Relaxed structures: Ccce AuSn4(010) on P-6m2 MoP(10-10)

1 cell of AuSn4(010) on 4 of MoP(10-10), with [100] along [0001]; the film is strained by −0.9% and −2.6% in the plane and +2.2% along its normal. The learned potential PET-MAD placed the film on the substrate, for up to three pairs of terminations. DFT then relaxed up to 6 Å on each side of the interface, with the rest of the substrate held and the rest of the film rigid, and the same atoms of each slab alone.

The interface (4 Au, 20 Mo, 20 P and 16 Sn atoms), relaxed in r2SCAN+rVV10:
60
Lattice="6.3599 0 0 0 6.4584 0 0 0 38.4" pbc="T T F"
Mo 3.179 3.227 6.969
Mo 6.359 3.227 6.969
Mo 3.179 6.456 6.969
Mo 6.359 6.456 6.969
P 1.589 1.611 7.673
P 4.769 1.611 7.673
P 1.589 4.84 7.673
P 4.769 4.84 7.673
Mo 3.179 1.614 9.577
Mo 6.359 1.614 9.577
Mo 3.179 4.843 9.577
Mo 6.359 4.843 9.577
P 1.587 0.001 10.502
P 4.767 0.001 10.502
P 1.587 3.23 10.502
P 4.767 3.23 10.502
Mo 0 0 12.369
Mo 3.18 0 12.369
Mo 0 3.229 12.369
Mo 3.18 3.229 12.369
P 1.59 1.615 13.301
P 4.77 1.615 13.301
P 1.59 4.844 13.301
P 4.77 4.844 13.301
Mo 0.005 1.616 15.162
Mo 3.186 1.608 15.165
Mo 0.005 4.846 15.161
Mo 3.186 4.854 15.165
P 1.589 0.002 16.09
P 4.786 0.002 16.102
P 1.597 3.231 16.079
P 4.779 3.232 16.083
Mo 0.004 0.003 17.936
Mo 3.172 0.004 17.918
Mo 0.018 3.235 17.913
Mo 3.192 3.229 17.912
P 1.61 1.644 18.926
P 1.614 4.818 18.915
P 4.791 1.639 18.974
P 4.786 4.831 18.98
Au 2.23 6.446 20.727
Sn 4.277 1.721 21.631
Sn 4.284 4.724 21.659
Sn 0.8 1.761 22.218
Sn 0.81 4.678 22.225
Sn 3.536 5.192 24.739
Sn 4.489 1.97 24.795
Sn 1.446 0.942 24.94
Sn 0.257 4.188 25.049
Au 2.433 3.166 26.488
Au 5.61 6.395 26.479
Sn 3.494 1.022 28.035
Sn 0.305 2.082 28.102
Sn 4.562 4.242 28.092
Sn 1.365 5.305 28.051
Sn 3.926 1.247 30.931
Sn 1.121 1.444 30.901
Sn 3.759 4.891 30.884
Sn 0.948 5.09 30.948
Au 5.617 3.166 31.479

The strained slab of Ccce AuSn4(010) alone (4 Au and 16 Sn atoms), relaxed in r2SCAN+rVV10:
20
Lattice="6.3599 0 0 0 6.4584 0 0 0 23.04" pbc="T T F"
Au 2.541 6.421 6.521
Sn 4.273 1.83 7.117
Sn 0.813 4.555 7.13
Sn 0.736 1.726 7.193
Sn 4.349 4.658 7.191
Sn 1.492 1.039 9.974
Sn 4.665 2.123 9.996
Sn 0.417 4.27 10.007
Sn 3.587 5.354 9.97
Au 2.542 3.197 11.525
Au 5.719 6.426 11.516
Sn 3.602 1.054 13.072
Sn 0.414 2.113 13.139
Sn 4.671 4.274 13.13
Sn 1.474 5.336 13.089
Sn 1.23 1.476 15.939
Sn 3.868 4.922 15.921
Sn 4.035 1.278 15.968
Sn 1.057 5.121 15.985
Au 5.726 3.198 16.516
